Relaxed surfaces of SnNiF6 (R-3)

Miller indices refer to the conventional cell with roughly a = 5.0 Å, c = 13.8 Å. A slab's termination, or an adsorbate's site, needn't be the most stable one. Unless it was free, the lattice is the bulk crystal's, which may come from another functional.

A (01-12) slab (24 F, 4 Ni and 4 Sn atoms), relaxed in r2SCAN:
32
Lattice="5.0772 0 0 0 10.9263 0 0 0 21.6818" pbc="T T F"
F 1.88 2.957 7.087
F 1.88 8.421 7.087
F 4.182 2.005 8.485
F 3.588 4.77 8.453
F 4.182 7.468 8.485
F 3.588 10.233 8.453
Sn 2.559 3.104 8.848
Sn 2.559 8.568 8.848
Ni 5.066 0.394 9.141
Ni 5.066 5.857 9.141
F 1.621 1.44 9.449
F 1.005 4.213 9.443
F 1.621 6.903 9.449
F 1.005 9.676 9.443
F 3.23 3.279 10.717
F 3.23 8.742 10.717
F 4.386 0.569 10.965
F 4.386 6.033 10.965
F 0.917 2.409 12.233
F 1.534 5.098 12.239
F 0.918 7.872 12.233
F 1.534 10.562 12.239
Ni 2.55 3.454 12.541
Ni 2.55 8.918 12.541
Sn 5.057 0.744 12.834
Sn 5.057 6.207 12.834
F 3.433 1.843 13.197
F 4.027 4.541 13.229
F 3.434 7.306 13.196
F 4.027 10.005 13.229
F 0.658 0.891 14.595
F 0.658 6.355 14.594

A (01-12) slab with CO added as an adsorbate (1 C, 24 F, 4 Ni, 1 O and 4 Sn atoms), relaxed in r2SCAN with the first 18 atoms held:
34
Lattice="5.0772 0 0 0 10.9263 0 0 0 21.6818" pbc="T T F"
F 1.88 2.957 5.837
F 1.88 8.421 5.837
F 4.182 2.005 7.235
F 3.588 4.77 7.203
F 4.182 7.468 7.235
F 3.588 10.233 7.203
Sn 2.559 3.104 7.598
Sn 2.559 8.568 7.598
Ni 5.066 0.394 7.891
Ni 5.066 5.857 7.891
F 1.621 1.44 8.199
F 1.005 4.213 8.193
F 1.621 6.903 8.199
F 1.005 9.676 8.193
F 3.23 3.279 9.467
F 3.23 8.742 9.467
F 4.386 0.569 9.715
F 4.386 6.033 9.715
F 0.962 2.393 10.869
F 1.638 5.175 10.857
F 0.986 7.907 11
F 1.603 10.56 11.005
Ni 2.637 8.923 11.307
Ni 2.543 3.485 11.388
Sn 0.045 0.758 11.543
Sn 0.074 6.212 11.532
F 3.49 1.814 11.925
F 4.19 4.517 11.931
F 3.539 7.312 11.972
F 4.118 10.011 12
F 0.736 0.998 13.303
C 2.001 3.611 13.33
F 0.791 6.273 13.296
O 1.854 3.637 14.439
